Relaxed point defects in SbAl3Br6 (P21)

Each is one defect in a periodic cell, named by the atoms that it adds and removes. Nearby atoms may have rearranged, and its site needn't be the most stable one. Unless it was free, the lattice is the bulk crystal's, which may come from another functional.

Be in place of one Al atom (Al17BeBr36Sb6, charge -1), loosely relaxed in r2SCAN+rVV10:
60
Lattice="-5.2731 0 9.1513 -10.581 0 -0.0427 0 -20.0796 0" pbc="T T T"
Al -3.187 -17.506 0.448
Al -3.203 -11 0.403
Al -3.215 -4.216 0.399
Br -3.041 -20.036 0.592
Br -2.959 -13.401 0.63
Br -3.056 -6.685 0.575
Sb -0.797 -10.008 0.944
Al -0.8 -7.403 0.947
Sb -0.827 -16.479 0.993
Be -0.873 -13.981 1.029
Sb -0.804 -3.278 0.963
Al -0.803 -0.635 0.967
Br -6.827 -13.784 1.708
Br -6.853 -7.099 1.662
Br -6.874 -0.413 1.708
Br -4.651 -10.307 1.999
Br -4.685 -3.628 2.003
Br -4.705 -17.045 2.054
Br -10.756 -13.395 3.005
Br -10.718 -20.034 3.1
Br -10.72 -6.691 3.104
Al -10.514 -17.507 3.204
Al -10.475 -10.996 3.2
Al -10.484 -4.227 3.223
Br -8.309 -17.173 3.517
Br -8.286 -10.512 3.456
Br -8.291 -3.809 3.492
Br -3.902 -6.939 4.267
Br -3.886 -0.256 4.279
Br -3.938 -13.589 4.356
Br -11.908 -10.265 4.79
Br -11.941 -3.595 4.822
Br -11.956 -17.004 4.866
Br -7.591 -13.841 5.631
Br -7.545 -7.174 5.598
Br -7.55 -0.431 5.597
Al -5.354 -7.611 5.858
Al -5.357 -0.828 5.884
Br -5.137 -16.714 6.022
Al -5.393 -14.208 5.966
Br -5.094 -10.064 5.963
Br -5.134 -3.32 5.994
Br -11.281 -13.622 7.091
Br -11.167 -6.971 7.064
Br -11.158 -0.279 7.098
Br -9.011 -17.122 7.445
Br -8.987 -10.469 7.417
Br -8.977 -3.738 7.404
Sb -15.046 -19.975 8.149
Al -15.044 -10.795 8.137
Sb -15.039 -6.656 8.125
Al -15.05 -4.026 8.138
Al -15.094 -17.324 8.205
Sb -15.188 -13.401 8.31
Br -12.813 -16.717 8.544
Br -12.774 -10.058 8.476
Br -12.8 -3.323 8.501
Al -12.714 -14.21 8.733
Al -12.62 -7.602 8.673
Al -12.638 -0.832 8.703

Be in place of one Al atom (Al17BeBr36Sb6, charge +1), loosely relaxed in r2SCAN+rVV10:
60
Lattice="-5.2731 0 9.1513 -10.581 0 -0.0427 0 -20.0796 0" pbc="T T T"
Al -3.213 -11.103 0.118
Al -3.335 -4.127 0.366
Al -2.966 -17.319 0.504
Br -3.226 -6.597 0.58
Br -3.023 -19.776 0.83
Al -0.968 -7.223 0.949
Sb -0.894 -3.252 0.919
Sb -1.032 -9.853 0.976
Sb -11.008 -16.705 1.085
Al -0.823 -0.633 1.06
Al -10.092 -14.278 1.36
Br -4.891 -11.351 1.598
Br -6.917 -7.168 1.698
Br -6.88 -0.4 1.735
Br -7.683 -14.334 1.839
Br -4.493 -16.487 1.954
Br -4.709 -3.464 2.021
Br -10.843 -6.627 3.105
Al -10.5 -10.755 3.169
Br -8.261 -10.583 3.209
Al -10.516 -4.16 3.189
Br -10.956 -13.227 3.271
Br -10.708 -0.123 3.261
Al -10.247 -17.802 3.4
Br -8.309 -3.802 3.37
Br -8.046 -17.517 3.741
Br -3.883 -13.581 4.34
Br -3.997 -6.811 4.259
Br -4.09 -0.037 4.334
Br -11.836 -10.08 4.845
Br -11.934 -3.477 4.798
Br -11.723 -16.924 4.874
Br -7.562 -13.963 5.389
Br -7.686 -7.062 5.572
Al -5.395 -14.363 5.799
Al -5.49 -7.43 5.823
Br -7.68 -0.589 5.83
Br -5.218 -9.927 5.91
Br -5.061 -3.319 5.915
Al -5.462 -0.878 5.912
Br -4.895 -16.747 6.054
Br -11.302 -6.928 7.07
Br -9.005 -10.392 7.204
Br -11.171 -0.245 7.16
Br -9.116 -3.731 7.369
Br -8.641 -16.995 7.467
Br -12.561 -13.547 7.51
Sb -4.817 -13.163 8.141
Al -15.266 -10.452 8.118
Sb -15.164 -6.58 8.132
Al -15.088 -3.949 8.11
Al -14.849 -17.541 8.202
Sb -15.047 -0.049 8.193
Br -12.497 -17.023 8.536
Br -12.973 -9.997 8.461
Br -12.795 -3.393 8.509
Al -12.742 -7.501 8.698
Al -12.606 -0.945 8.753
Be -12.537 -14.969 9.033
Br -7.535 -13.363 9.04

Be in place of one Al atom (Al17BeBr36Sb6, charge +3), loosely relaxed in r2SCAN+rVV10:
60
Lattice="-5.2731 0 9.1513 -10.581 0 -0.0427 0 -20.0796 0" pbc="T T T"
Al -3.387 -4.274 0.281
Br -3.119 -19.746 0.525
Sb -0.534 -16.646 0.589
Al -3.222 -10.764 0.645
Br -3.237 -6.773 0.684
Al -0.897 -0.694 0.807
Sb -0.967 -3.338 0.884
Sb -11.212 -10.067 1.075
Br -3.044 -13.143 1.198
Al -1.014 -7.363 1.195
Br -4.748 -16.403 1.303
Br -7.849 -14.275 1.254
Be -0.997 -12.628 1.564
Br -7.116 -0.516 1.593
Br -4.909 -3.643 1.807
Br -7.176 -7.177 1.878
Br -4.488 -9.926 2.285
Br -10.851 -19.963 2.944
Al -10.367 -17.562 3.004
Al -10.57 -4.13 3.2
Br -8.156 -17.335 3.316
Br -10.95 -6.612 3.28
Br -10.744 -13.177 3.413
Br -7.822 -10.842 3.42
Br -8.36 -3.855 3.38
Al -10.06 -10.824 3.455
Br -4.117 -0.285 4.079
Br -11.892 -16.662 4.398
Br -4.038 -6.804 4.467
Br -12.051 -3.35 4.695
Br -3.562 -13.227 4.97
Br -11.385 -9.848 4.973
Br -7.745 -0.615 5.496
Br -7.83 -7.265 5.607
Al -5.562 -1.077 5.621
Br -4.899 -16.745 5.713
Al -5.64 -7.575 5.827
Br -5.22 -3.539 5.794
Br -5.222 -10.042 6.012
Al -4.869 -14.426 6.3
Br -7.011 -13.725 6.842
Br -8.841 -17.166 6.89
Br -11.15 -0.52 7.062
Br -11.324 -6.755 7.235
Br -8.954 -3.905 7.237
Br -10.898 -13.891 7.444
Br -8.969 -10.425 7.636
Al -14.934 -17.765 7.812
Sb -15.128 -0.252 7.898
Br -12.551 -17.328 8.024
Al -15.214 -4.019 8.009
Al -15.041 -9.493 8.113
Sb -15.286 -6.76 8.254
Br -12.773 -10.004 8.418
Br -12.916 -3.568 8.381
Al -12.686 -1.113 8.599
Al -12.681 -7.515 8.835
Sb -15.563 -14.027 8.931
Al -8.287 -17.417 9.035
Al -11.618 -15.347 8.955

Be in place of one Al atom (Al17BeBr36Sb6, atomic moments summing to 0.5 μB), relaxed in r2SCAN+rVV10:
60
Lattice="-5.2731 0 9.1513 -10.581 0 -0.0427 0 -20.0796 0" pbc="T T T"
Al -3.111 -17.392 0.308
Al -3.233 -4.19 0.401
Br -2.994 -19.889 0.527
Al -3.298 -10.951 0.487
Br -2.971 -13.393 0.629
Br -3.086 -6.664 0.62
Sb -0.657 -16.404 0.802
Al -0.783 -0.599 0.927
Al -0.831 -7.358 0.983
Sb -0.813 -3.243 0.96
Sb -0.905 -9.984 1.08
Be -0.962 -13.908 1.154
Br -6.936 -7.17 1.74
Br -6.847 -0.378 1.677
Br -6.835 -13.838 1.767
Br -4.483 -16.834 2.004
Br -4.691 -3.595 2.012
Br -4.796 -10.402 2.074
Br -10.721 -19.882 3.04
Br -10.737 -13.386 3.032
Al -10.364 -17.395 3.112
Br -10.768 -6.652 3.135
Al -10.476 -4.18 3.232
Al -10.532 -10.941 3.313
Br -8.154 -17.151 3.397
Br -8.333 -10.536 3.543
Br -8.272 -3.818 3.471
Br -3.905 -0.223 4.226
Br -3.949 -7.117 4.295
Br -3.902 -13.495 4.454
Br -11.829 -16.755 4.698
Br -11.921 -3.532 4.832
Br -11.975 -10.336 4.928
Br -7.593 -13.877 5.631
Br -7.6 -7.239 5.647
Br -7.548 -0.444 5.601
Al -5.353 -0.857 5.832
Br -5.04 -16.756 5.879
Al -5.408 -14.293 5.926
Al -5.413 -7.673 5.913
Br -5.104 -3.338 5.975
Br -5.203 -10.166 6.108
Br -11.36 -13.534 7.132
Br -11.192 -7.129 7.145
Br -11.131 -0.274 7.072
Br -8.996 -17.025 7.331
Br -8.991 -3.776 7.394
Br -9.031 -10.49 7.482
Al -14.943 -17.387 8.041
Sb -15.006 -20.013 8.098
Sb -15.069 -6.661 8.147
Al -15.049 -4.018 8.14
Sb -15.173 -13.559 8.313
Al -15.182 -10.832 8.289
Br -12.672 -16.772 8.441
Br -12.786 -3.347 8.51
Br -12.908 -10.157 8.607
Al -12.683 -7.661 8.748
Al -12.592 -0.862 8.683
Al -12.661 -14.313 8.796

Be in place of one Al atom (Al17BeBr36Sb6, charge +2, atomic moments summing to 0.5 μB), loosely relaxed in r2SCAN+rVV10:
60
Lattice="-5.2731 0 9.1513 -10.581 0 -0.0427 0 -20.0796 0" pbc="T T T"
Al -6.252 -15.279 -0.011
Al -3.353 -4.266 0.278
Br -3.056 -19.826 0.509
Sb -0.507 -16.618 0.659
Al -3.307 -10.804 0.659
Br -3.24 -6.759 0.655
Al -0.83 -0.682 0.784
Sb -0.933 -3.33 0.861
Sb -0.723 -10.101 1.094
Al -1.03 -7.418 1.166
Br -3.184 -13.144 1.277
Br -4.64 -16.526 1.374
Br -7.425 -14.166 1.572
Be -1.082 -12.765 1.576
Br -7.044 -0.511 1.576
Br -7.138 -7.146 1.802
Br -4.861 -3.634 1.82
Br -4.504 -9.888 2.317
Br -10.776 -19.991 2.919
Al -10.35 -17.549 3.043
Br -10.937 -6.621 3.233
Al -10.558 -4.145 3.169
Br -7.935 -10.702 3.325
Br -8.148 -17.344 3.391
Al -10.163 -10.845 3.432
Br -8.347 -3.862 3.36
Br -10.821 -13.179 3.475
Br -4.035 -0.342 4.055
Br -4.07 -6.797 4.445
Br -11.908 -16.776 4.476
Br -12.015 -3.397 4.705
Br -11.474 -9.815 4.935
Br -3.489 -13.222 5.372
Br -7.676 -0.647 5.465
Br -7.847 -7.255 5.588
Al -5.482 -1.046 5.632
Br -7.345 -13.689 5.738
Br -4.928 -16.669 5.806
Al -5.658 -7.586 5.817
Br -5.179 -3.528 5.82
Br -5.281 -10.044 5.992
Al -5.254 -14.265 6.302
Br -8.72 -17.231 6.924
Br -11.108 -0.508 7.034
Br -11.365 -6.773 7.172
Br -8.965 -3.903 7.239
Br -10.741 -14.012 7.494
Br -9.079 -10.415 7.663
Al -14.89 -17.649 7.853
Sb -15.069 -0.165 7.887
Al -15.167 -4.043 8.019
Al -15.099 -9.547 8.109
Br -12.525 -17.256 8.168
Sb -15.299 -6.781 8.234
Br -12.821 -10.035 8.4
Br -12.885 -3.545 8.392
Al -12.654 -1.061 8.574
Al -12.705 -7.557 8.778
Sb -15.713 -14.013 8.949
Al -8.213 -17.456 9.081
